Relaxed structures: I4/mmm ZrAl3(101) on I4/m Nb4N5(100)

4 cells of ZrAl3(101) on 5 of Nb4N5(100), with [010] along [01-1]; the film is strained by +4.6% and −0.4% in the plane and −1.1% along its normal. The learned potential PET-MAD placed the film on the substrate, for up to three pairs of terminations. DFT then relaxed up to 6 Å on each side of the interface, with the rest of the substrate held and the rest of the film rigid, and the same atoms of each slab alone.

The interface (72 Al, 100 N, 80 Nb and 24 Zr atoms), relaxed in r2SCAN+rVV10:
276
Lattice="4.2752 6.8657 0 -17.1006 6.8657 0 0 0 38.4" pbc="T T F"
N -2.133 2.171 6.934
N -14.958 9.036 6.934
N -10.683 9.036 6.934
N -6.408 9.036 6.934
N -2.133 9.036 6.934
Nb -4.269 2.217 7.157
Nb 0.006 2.217 7.157
Nb -12.82 9.083 7.157
Nb -8.544 9.083 7.157
Nb -4.269 9.083 7.157
N -8.545 4.155 7.541
N -4.269 4.155 7.541
N 0.006 4.155 7.541
N -12.82 11.021 7.541
N -8.545 11.021 7.541
Nb -6.409 4.077 7.892
Nb -2.133 4.077 7.892
Nb 2.142 4.077 7.892
Nb -10.684 10.942 7.892
Nb -6.409 10.942 7.892
N -14.959 6.172 8.238
N -10.684 6.172 8.238
N -6.408 6.172 8.238
N -2.133 6.172 8.238
N 2.142 6.172 8.238
Nb -12.821 6.048 8.449
Nb -8.546 6.048 8.449
Nb -4.271 6.048 8.449
Nb 0.004 6.048 8.449
Nb -12.821 12.914 8.449
Nb -2.134 1.344 8.988
N 0.006 1.389 8.979
Nb -14.959 8.209 8.988
Nb -10.684 8.209 8.988
Nb -6.409 8.209 8.988
Nb -2.134 8.209 8.988
N -12.82 8.255 8.979
N -8.545 8.255 8.979
N -4.269 8.255 8.979
N 0.006 8.255 8.979
N -6.411 3.418 9.703
N -2.136 3.418 9.703
N -14.961 10.284 9.703
N -10.686 10.284 9.703
N -6.411 10.284 9.703
N -12.823 5.466 10.343
N -8.548 5.466 10.343
N -4.272 5.466 10.343
N 0.003 5.466 10.343
N -12.823 12.331 10.343
Nb -10.685 5.496 10.448
Nb -6.41 5.496 10.448
Nb -2.135 5.496 10.448
Nb 2.14 5.496 10.448
Nb -10.685 12.362 10.448
Nb 0.001 0.708 11.124
N -14.962 7.515 11.106
N -10.687 7.515 11.106
N -6.412 7.515 11.106
N -2.137 7.515 11.106
N 2.138 7.515 11.106
Nb -12.825 7.574 11.124
Nb -8.55 7.574 11.124
Nb -4.274 7.574 11.124
Nb 0.001 7.574 11.124
Nb -6.41 2.699 11.659
Nb -2.135 2.699 11.659
Nb -14.96 9.564 11.659
Nb -10.685 9.564 11.659
Nb -6.41 9.564 11.659
N -4.274 2.772 11.803
N 0.001 2.772 11.803
N -12.825 9.638 11.803
N -8.549 9.638 11.803
N -4.274 9.638 11.803
Nb -8.55 4.917 12.397
Nb -4.275 4.917 12.397
Nb 0 4.917 12.397
Nb -12.825 11.783 12.397
Nb -8.55 11.783 12.397
N -10.688 4.756 12.483
N -6.413 4.756 12.483
N -2.138 4.756 12.483
N 2.138 4.756 12.483
N -10.688 11.622 12.483
N 0 0 13.118
N -12.826 6.866 13.118
N -8.55 6.866 13.118
N -4.275 6.866 13.118
N 0 6.866 13.118
Nb -4.275 1.949 13.839
Nb 0 1.949 13.839
N -2.138 2.109 13.753
Nb -12.825 8.814 13.839
Nb -8.55 8.814 13.839
Nb -4.275 8.814 13.839
N -14.963 8.975 13.753
N -10.688 8.975 13.753
N -6.413 8.975 13.753
N -2.138 8.975 13.753
N -8.55 4.068 14.442
N -4.275 4.068 14.442
N 0 4.068 14.442
N -12.826 10.934 14.442
N -8.55 10.934 14.442
Nb -6.416 4.168 14.611
Nb -2.134 4.166 14.638
Nb 2.136 4.198 14.575
Nb -10.675 11.037 14.595
Nb -6.416 11.034 14.613
Nb -8.542 6.14 15.088
Nb -4.298 6.124 15.131
Nb 0.039 6.145 15.113
Nb -12.835 6.169 15.09
Nb -12.858 13.011 15.083
N -14.97 6.224 15.194
N -6.422 6.227 15.234
N 2.141 6.287 15.161
N -10.688 6.191 15.317
N -2.139 6.22 15.299
Nb -2.111 1.5 15.85
Nb -14.884 8.287 15.77
Nb -10.72 8.338 15.802
Nb -6.509 8.336 15.81
N 0.037 1.366 15.885
N -12.807 8.22 15.942
N -8.594 8.184 15.92
N -4.299 8.212 15.895
N 0.024 8.217 15.914
Nb -2.127 8.332 15.855
N -14.942 10.269 16.489
N -10.702 10.258 16.543
N -6.451 10.299 16.539
N -6.439 3.421 16.573
N -2.07 3.473 16.595
Nb 2.122 5.348 17.15
N -12.827 5.528 17.243
Nb -10.658 12.223 17.222
N -12.826 12.453 17.151
Nb -6.483 5.364 17.265
N -8.536 5.496 17.275
N -4.325 5.536 17.258
N 0.027 5.579 17.253
Nb -10.694 5.409 17.392
Nb -2.142 5.477 17.386
N -14.933 7.54 17.842
N -6.473 7.556 17.815
Nb 0.112 0.863 17.873
N -10.745 7.56 17.909
Nb -4.226 7.604 17.875
N -2.109 7.523 17.994
N 2.238 7.531 18.003
Nb -0.009 7.676 18.043
Nb -8.64 7.536 18.081
Nb -12.859 7.556 18.149
Nb -14.881 9.673 18.402
Nb -6.565 9.663 18.425
Nb -6.437 2.694 18.479
Nb -2.095 2.855 18.487
Nb -10.675 9.63 18.525
N -8.61 9.538 18.649
N -4.258 2.786 18.677
N 0.12 2.738 18.826
N -4.406 9.572 18.846
Nb -12.757 11.64 19.006
N -12.824 9.514 19.07
Nb -4.041 4.698 19.231
Nb -8.675 11.563 19.155
Nb -8.918 4.819 19.345
N 2.221 4.854 19.271
Nb 0.087 5.004 19.296
N -6.518 4.695 19.382
N -10.741 11.686 19.404
N -1.979 4.843 19.512
N -10.912 4.685 19.603
N -12.713 13.553 19.819
Al 2.469 6.692 19.906
N -13.252 6.76 19.92
N -8.386 6.835 19.934
N -4.754 6.87 19.852
N 0.495 6.986 19.919
Al -6.577 6.346 20.378
Al -15.142 6.557 20.474
Al -4.652 8.711 20.535
Al 0.479 2.558 20.713
Al -12.966 9.663 21.031
Al -6.718 3.656 21.11
Al -10.321 10.501 21.474
Al -4.119 6.33 21.551
Al -12.54 7.037 21.644
Al -1.995 7.875 21.551
Zr -9.444 7.472 21.737
Zr -1.587 4.435 21.751
Zr -7.178 10.941 21.76
Zr 0.769 7.529 21.947
Al -4.242 3.67 21.955
Al 1.476 4.653 22.253
Al -0.752 1.267 22.5
Al -8.853 4.705 22.477
Al -6.779 8.141 22.515
Zr -12.758 12.094 22.721
Zr -14.897 8.615 22.825
Zr -6.248 5.359 23.213
Zr -4.132 8.777 23.201
Al -9.822 12.521 23.342
Al -11.862 9.139 23.455
Al -5.584 2.296 23.725
Al -11.11 6.117 23.81
Al -8.99 9.575 23.777
Al -2.639 2.712 23.947
Al -3.401 5.706 23.871
Al -0.573 6.112 23.937
Al 0.114 3.279 24.282
Al 2.239 6.611 24.337
Al -8.395 6.75 24.367
Al -6.24 10.18 24.381
Al -16.252 7.135 24.787
Al -14.126 10.624 24.757
Al -7.684 3.82 24.979
Al -5.577 7.271 24.989
Al -13.371 7.63 25.286
Al -11.235 11.112 25.308
Al -4.806 4.202 25.515
Al -2.663 7.687 25.515
Zr -10.456 8.099 25.842
Zr -8.316 11.529 25.835
Zr 0.244 8.068 25.926
Zr -1.891 4.636 25.953
Al -1.297 1.806 26.337
Al -9.847 5.239 26.337
Al 0.841 5.239 26.337
Al -7.709 8.672 26.337
Zr 1.457 2.367 26.768
Zr -7.094 5.8 26.768
Zr 3.594 5.8 26.768
Zr -4.956 9.233 26.768
Al -6.264 2.771 27.268
Al -14.814 6.204 27.268
Al -4.126 6.204 27.268
Al -12.676 9.637 27.268
Al -3.415 3.245 27.855
Al -11.966 6.677 27.855
Al -1.278 6.677 27.855
Al -9.828 10.11 27.855
Al -0.637 3.788 28.32
Al -9.187 7.22 28.32
Al 1.501 7.22 28.32
Al -7.049 10.653 28.32
Al 0.001 0.91 28.676
Al -8.549 4.343 28.676
Al 2.139 4.343 28.676
Al -6.412 7.776 28.676
Al -5.603 4.773 29.044
Al -14.154 8.206 29.044
Al -3.466 8.206 29.044
Al -12.016 11.638 29.044
Zr -2.689 5.218 29.823
Zr -11.24 8.651 29.823
Zr -0.552 8.651 29.823
Zr -9.102 12.084 29.823
Al -2.009 2.262 30.35
Al -10.559 5.695 30.35
Al 0.129 5.695 30.35
Al -8.421 9.128 30.35
Zr 0.762 2.814 30.579
Zr -7.788 6.247 30.579
Zr 2.9 6.247 30.579
Zr -5.651 9.679 30.579
Al -7.185 3.391 30.909
Al -15.735 6.824 30.909
Al -5.047 6.824 30.909
Al -13.598 10.256 30.909
Al -4.864 4.29 31.544
Al -13.415 7.723 31.544
Al -2.727 7.723 31.544
Al -11.277 11.156 31.544

The strained slab of I4/mmm ZrAl3(101) alone (72 Al and 24 Zr atoms), relaxed in r2SCAN+rVV10:
96
Lattice="4.2752 6.8657 0 -17.1006 6.8657 0 0 0 25.6" pbc="T T F"
Al 0.428 2.213 7.243
Al -8.118 5.647 7.245
Al 3.388 6.617 7.304
Al -5.161 10.051 7.303
Al -6.829 3.182 7.838
Al -15.381 6.616 7.837
Al -4.117 6.165 7.933
Al -12.663 9.595 7.932
Al -4.106 3.562 8.363
Al -12.658 6.993 8.362
Al -1.802 7.225 8.391
Al -10.351 10.66 8.39
Zr -1.202 4.169 8.719
Zr -9.753 7.603 8.719
Zr 1.058 7.58 8.758
Zr -7.492 11.012 8.758
Al 1.639 4.662 8.857
Al -6.911 8.094 8.857
Al -0.541 1.28 9.5
Al -9.091 4.713 9.5
Zr -6.271 5.258 9.705
Zr -4.171 8.614 9.706
Zr -14.821 8.691 9.704
Zr -12.722 12.046 9.706
Al -5.538 2.262 10.257
Al -14.089 5.695 10.257
Al -3.339 5.646 10.366
Al -11.889 9.079 10.367
Al -2.656 2.715 10.695
Al -11.206 6.147 10.695
Al -0.481 6.124 10.652
Al -9.031 9.557 10.652
Al 0.204 3.31 11.115
Al 2.278 6.59 11.139
Al -8.347 6.743 11.116
Al -6.273 10.023 11.14
Al -7.64 3.7 11.647
Al -16.191 7.133 11.647
Al -5.545 7.163 11.629
Al -14.095 10.596 11.629
Al -4.823 4.193 12.164
Al -13.373 7.626 12.164
Al -2.662 7.647 12.155
Al -11.212 11.08 12.155
Zr -1.884 4.625 12.659
Zr -10.435 8.058 12.659
Zr 0.251 8.05 12.663
Zr -8.299 11.483 12.663
Al -1.284 1.767 13.107
Al -9.835 5.199 13.107
Al 0.853 5.199 13.107
Al -7.697 8.632 13.107
Zr -7.081 5.76 13.538
Zr -15.632 9.193 13.538
Zr -4.944 9.193 13.538
Zr -13.494 12.626 13.538
Al -6.252 2.731 14.038
Al -14.802 6.164 14.038
Al -4.114 6.164 14.038
Al -12.664 9.597 14.038
Al -3.403 3.205 14.625
Al -11.954 6.638 14.625
Al -1.266 6.638 14.625
Al -9.816 10.07 14.625
Al -0.625 3.748 15.09
Al -9.175 7.181 15.09
Al 1.513 7.181 15.09
Al -7.037 10.614 15.09
Al 0.013 0.87 15.445
Al -8.537 4.303 15.445
Al 2.151 4.303 15.445
Al -6.399 7.736 15.445
Al -5.591 4.733 15.814
Al -14.142 8.166 15.814
Al -3.454 8.166 15.814
Al -12.004 11.599 15.814
Zr -2.677 5.178 16.593
Zr -11.227 8.611 16.593
Zr -0.54 8.611 16.593
Zr -9.09 12.044 16.593
Al -1.996 2.222 17.119
Al -10.547 5.655 17.119
Al 0.141 5.655 17.119
Al -8.409 9.088 17.119
Zr 0.774 2.774 17.349
Zr -7.776 6.207 17.349
Zr 2.912 6.207 17.349
Zr -5.639 9.64 17.349
Al -7.173 3.351 17.678
Al -15.723 6.784 17.678
Al -5.035 6.784 17.678
Al -13.585 10.217 17.678
Al -4.852 4.25 18.314
Al -13.402 7.683 18.314
Al -2.714 7.683 18.314
Al -11.265 11.116 18.314

The interface (72 Al, 100 N, 80 Nb and 24 Zr atoms), relaxed in r2SCAN+rVV10:
276
Lattice="4.2752 6.8657 0 -17.1006 6.8657 0 0 0 38.4" pbc="T T F"
N -2.133 2.171 6.841
N -14.958 9.036 6.841
N -10.683 9.036 6.841
N -6.408 9.036 6.841
N -2.133 9.036 6.841
Nb -4.269 2.217 7.064
Nb 0.006 2.217 7.064
Nb -12.82 9.083 7.064
Nb -8.544 9.083 7.064
Nb -4.269 9.083 7.064
N -8.545 4.155 7.448
N -4.269 4.155 7.448
N 0.006 4.155 7.448
N -12.82 11.021 7.448
N -8.545 11.021 7.448
Nb -6.409 4.077 7.799
Nb -2.133 4.077 7.799
Nb 2.142 4.077 7.799
Nb -10.684 10.942 7.799
Nb -6.409 10.942 7.799
N -14.959 6.172 8.145
N -10.684 6.172 8.145
N -6.408 6.172 8.145
N -2.133 6.172 8.145
N 2.142 6.172 8.145
Nb -12.821 6.048 8.356
Nb -8.546 6.048 8.356
Nb -4.271 6.048 8.356
Nb 0.004 6.048 8.356
Nb -12.821 12.914 8.356
Nb -2.134 1.344 8.895
N 0.006 1.389 8.886
Nb -14.959 8.209 8.895
Nb -10.684 8.209 8.895
Nb -6.409 8.209 8.895
Nb -2.134 8.209 8.895
N -12.82 8.255 8.886
N -8.545 8.255 8.886
N -4.269 8.255 8.886
N 0.006 8.255 8.886
N -6.411 3.418 9.61
N -2.136 3.418 9.61
N -14.961 10.284 9.61
N -10.686 10.284 9.61
N -6.411 10.284 9.61
N -12.823 5.466 10.25
N -8.548 5.466 10.25
N -4.272 5.466 10.25
N 0.003 5.466 10.25
N -12.823 12.331 10.25
Nb -10.685 5.496 10.355
Nb -6.41 5.496 10.355
Nb -2.135 5.496 10.355
Nb 2.14 5.496 10.355
Nb -10.685 12.362 10.355
Nb 0.001 0.708 11.031
N -14.962 7.515 11.013
N -10.687 7.515 11.013
N -6.412 7.515 11.013
N -2.137 7.515 11.013
N 2.138 7.515 11.013
Nb -12.825 7.574 11.031
Nb -8.55 7.574 11.031
Nb -4.274 7.574 11.031
Nb 0.001 7.574 11.031
Nb -6.41 2.699 11.566
Nb -2.135 2.699 11.566
Nb -14.96 9.564 11.566
Nb -10.685 9.564 11.566
Nb -6.41 9.564 11.566
N -4.274 2.772 11.71
N 0.001 2.772 11.71
N -12.825 9.638 11.71
N -8.549 9.638 11.71
N -4.274 9.638 11.71
Nb -8.55 4.917 12.304
Nb -4.275 4.917 12.304
Nb 0 4.917 12.304
Nb -12.825 11.783 12.304
Nb -8.55 11.783 12.304
N -10.688 4.756 12.39
N -6.413 4.756 12.39
N -2.138 4.756 12.39
N 2.138 4.756 12.39
N -10.688 11.622 12.39
N 0 0 13.025
N -12.826 6.866 13.025
N -8.55 6.866 13.025
N -4.275 6.866 13.025
N 0 6.866 13.025
Nb -4.275 1.949 13.746
Nb 0 1.949 13.746
N -2.138 2.109 13.66
Nb -12.825 8.814 13.746
Nb -8.55 8.814 13.746
Nb -4.275 8.814 13.746
N -14.963 8.975 13.66
N -10.688 8.975 13.66
N -6.413 8.975 13.66
N -2.138 8.975 13.66
N -8.55 4.068 14.348
N -4.275 4.068 14.348
N 0 4.068 14.348
N -12.826 10.934 14.348
N -8.55 10.934 14.348
Nb -6.418 4.176 14.493
Nb -2.135 4.167 14.537
Nb 2.134 4.194 14.47
Nb -10.675 11.029 14.5
Nb -6.405 11.044 14.514
Nb -12.844 6.146 15
Nb -8.56 6.149 14.977
Nb 0.034 6.139 15.049
Nb -12.815 13.017 14.978
Nb -4.29 6.131 15.1
N -14.957 6.261 15.076
N 2.15 6.275 15.098
N -10.689 6.192 15.234
N -6.436 6.205 15.176
N -2.135 6.199 15.226
Nb -2.11 1.529 15.747
Nb -10.677 8.332 15.725
Nb -6.493 8.337 15.73
Nb -14.908 8.375 15.707
N 0.027 1.354 15.805
N -12.806 8.2 15.837
N -8.577 8.181 15.846
N -0.001 8.241 15.777
N -4.34 8.257 15.779
Nb -2.193 8.292 15.755
N -6.448 3.446 16.425
N 2.155 3.477 16.392
N -10.685 10.279 16.439
N -2.067 3.467 16.506
N -6.437 10.3 16.458
N -12.808 12.426 17.01
Nb 2.106 5.443 17.129
Nb -10.615 12.272 17.082
Nb -6.475 5.367 17.208
N -4.31 5.443 17.166
N -12.796 5.544 17.157
N -8.544 5.499 17.205
N -0.004 5.491 17.191
Nb -10.67 5.388 17.326
Nb -2.139 5.46 17.289
N -14.96 7.536 17.736
N -10.709 7.537 17.845
N -6.453 7.52 17.768
Nb -4.269 7.572 17.754
Nb 0.089 7.594 17.776
N 2.172 7.603 17.812
Nb 0.002 0.805 17.884
Nb -8.589 7.545 18.036
N -2.113 7.473 17.976
Nb -12.852 7.592 17.992
Nb -6.541 2.66 18.299
Nb -14.943 9.649 18.286
Nb -2.075 2.858 18.423
Nb -10.633 9.628 18.391
Nb -6.513 9.645 18.354
N -4.232 2.761 18.473
N -8.574 9.557 18.579
N -12.815 9.572 18.7
N -4.379 9.524 18.814
Nb -12.731 11.614 18.802
N 0.125 2.71 18.897
Nb -4.157 4.776 19.126
Nb -8.637 11.591 19.104
N 2.274 4.859 19.201
N -10.712 11.681 19.192
N -6.481 4.65 19.303
Nb -8.824 4.803 19.277
Nb 0.209 5.053 19.299
N -10.846 4.673 19.514
N -1.962 4.731 19.605
N -12.742 13.547 19.701
N -8.296 6.79 19.902
N -4.553 6.78 19.853
N -13.133 6.951 19.921
N -0.019 7.075 19.912
Al -4.494 2.07 20.202
Al -6.447 6.305 20.354
Zr -2.262 6.828 20.365
Al -4.79 8.597 20.517
Al 0.908 2.403 20.737
Zr -15.148 6.42 20.718
Al 3.008 5.865 20.77
Zr -13.117 9.142 20.841
Zr -6.684 3.348 21.165
Al -10.176 10.124 21.354
Al -12.226 6.616 21.547
Zr -7.13 10.784 21.609
Zr -9.378 7.234 21.693
Zr -1.336 3.912 21.78
Zr 0.955 7.219 21.918
Al -4.105 3.638 22.079
Al -0.457 0.987 22.519
Al 1.631 4.339 22.464
Al -8.806 4.432 22.599
Al -6.646 7.961 22.61
Al -12.304 11.473 22.667
Al -6.112 5.305 22.906
Al -3.814 8.311 22.92
Al -14.606 8.171 22.954
Al -3.051 5.687 23.245
Al -9.583 12.119 23.207
Al -1.16 8.525 23.264
Al -11.655 8.714 23.255
Al -8.844 9.321 23.689
Al -10.875 5.792 23.809
Al -0.38 5.762 23.829
Al -2.448 2.347 23.877
Al 2.475 6.28 24.343
Al 0.33 2.906 24.364
Al -8.173 6.441 24.387
Al -6.017 9.847 24.38
Zr -7.354 3.367 24.845
Zr -15.973 6.694 24.795
Zr -13.789 10.164 24.782
Zr -5.221 6.846 24.918
Al -4.614 3.931 25.158
Al -13.189 7.304 25.246
Al -11.033 10.733 25.222
Al -2.496 7.356 25.363
Zr -1.9 4.465 25.736
Zr -10.429 7.914 25.694
Zr 0.241 7.881 25.717
Zr -8.292 11.337 25.691
Al -1.099 1.463 26.25
Al -9.649 4.896 26.25
Al 1.039 4.896 26.25
Al -7.511 8.329 26.25
Al -6.832 5.39 26.712
Al -15.382 8.823 26.712
Al -4.694 8.823 26.712
Al -13.245 12.256 26.712
Al -3.956 5.876 27.222
Al -12.506 9.309 27.222
Al -1.818 9.309 27.222
Al -10.369 12.742 27.222
Al -3.26 2.969 27.72
Al -11.811 6.401 27.72
Al -1.123 6.401 27.72
Al -9.673 9.834 27.72
Al -0.399 3.447 28.185
Al -8.949 6.88 28.185
Al 1.739 6.88 28.185
Al -6.811 10.313 28.185
Zr -8.176 3.855 28.639
Zr -16.727 7.287 28.639
Zr -6.039 7.288 28.639
Zr -14.589 10.72 28.639
Al -5.433 4.427 29.134
Al -13.983 7.86 29.134
Al -3.295 7.86 29.134
Al -11.846 11.293 29.134
Zr -2.653 4.992 29.633
Zr -11.203 8.425 29.633
Zr -0.515 8.425 29.633
Zr -9.065 11.858 29.633
Al -1.82 1.974 30.008
Al -10.37 5.407 30.008
Al 0.318 5.407 30.008
Al -8.232 8.84 30.008
Al 0.991 2.411 30.602
Al -7.559 5.843 30.602
Al 3.128 5.844 30.602
Al -5.422 9.276 30.602
Al -6.965 2.971 31.129
Al -15.516 6.404 31.129
Al -4.828 6.404 31.129
Al -13.378 9.837 31.129
Al -4.41 3.719 31.55
Al -12.96 7.152 31.55
Al -2.272 7.152 31.55
Al -10.823 10.585 31.55

The strained slab of I4/mmm ZrAl3(101) alone (72 Al and 24 Zr atoms), relaxed in r2SCAN+rVV10:
96
Lattice="4.2752 6.8657 0 -17.1006 6.8657 0 0 0 24" pbc="T T F"
Al 1.27 2.246 6.591
Al -7.281 5.679 6.591
Al 3.407 5.679 6.592
Al -5.143 9.112 6.592
Zr -6.602 2.794 6.844
Zr -15.152 6.227 6.844
Zr -4.464 6.227 6.844
Zr -13.014 9.66 6.844
Al -3.79 3.339 7.18
Al -12.34 6.772 7.18
Al -1.652 6.772 7.18
Al -10.203 10.205 7.18
Zr -1.006 3.894 7.673
Zr -9.557 7.327 7.673
Zr 1.131 7.327 7.673
Zr -7.419 10.76 7.673
Al -0.253 0.859 8.291
Al -8.803 4.292 8.292
Al 1.885 4.292 8.291
Al -6.665 7.725 8.291
Al -5.865 4.727 8.749
Al -14.415 8.16 8.749
Al -3.728 8.16 8.749
Al -12.278 11.593 8.749
Al -3.055 5.272 9.124
Al -11.605 8.705 9.124
Al -0.917 8.705 9.124
Al -9.468 12.138 9.124
Al -2.361 2.356 9.612
Al -10.911 5.789 9.612
Al -0.223 5.789 9.612
Al -8.774 9.222 9.612
Al 0.463 2.842 10.146
Al -8.087 6.275 10.146
Al 2.601 6.275 10.146
Al -5.95 9.707 10.146
Zr -7.274 3.236 10.682
Zr -15.825 6.669 10.682
Zr -5.137 6.669 10.682
Zr -13.687 10.102 10.682
Al -4.521 3.81 11.125
Al -13.071 7.243 11.125
Al -2.383 7.243 11.125
Al -10.933 10.676 11.125
Zr -1.766 4.385 11.538
Zr -10.316 7.818 11.538
Zr 0.372 7.818 11.538
Zr -8.179 11.251 11.538
Al -0.988 1.369 12.079
Al -9.539 4.802 12.079
Al 1.149 4.802 12.079
Al -7.401 8.234 12.079
Al -6.722 5.295 12.541
Al -15.272 8.728 12.541
Al -4.584 8.728 12.541
Al -13.134 12.161 12.541
Al -3.846 5.782 13.051
Al -12.396 9.214 13.051
Al -1.708 9.214 13.051
Al -10.259 12.647 13.051
Al -3.15 2.874 13.549
Al -11.701 6.307 13.549
Al -1.013 6.307 13.549
Al -9.563 9.74 13.549
Al -0.289 3.352 14.014
Al -8.839 6.785 14.014
Al 1.849 6.785 14.014
Al -6.701 10.218 14.014
Zr -8.066 3.76 14.469
Zr -16.616 7.193 14.469
Zr -5.929 7.193 14.469
Zr -14.479 10.626 14.469
Al -5.323 4.332 14.963
Al -13.873 7.765 14.963
Al -3.185 7.765 14.963
Al -11.736 11.198 14.963
Zr -2.542 4.898 15.463
Zr -11.093 8.33 15.463
Zr -0.405 8.33 15.463
Zr -8.955 11.763 15.463
Al -1.71 1.88 15.837
Al -10.26 5.313 15.837
Al 0.428 5.313 15.837
Al -8.122 8.745 15.837
Al 1.101 2.316 16.431
Al -7.449 5.749 16.431
Al 3.239 5.749 16.431
Al -5.312 9.182 16.431
Al -6.855 2.876 16.959
Al -15.405 6.309 16.959
Al -4.718 6.309 16.959
Al -13.268 9.742 16.959
Al -4.3 3.625 17.379
Al -12.85 7.058 17.379
Al -2.162 7.058 17.379
Al -10.712 10.491 17.379
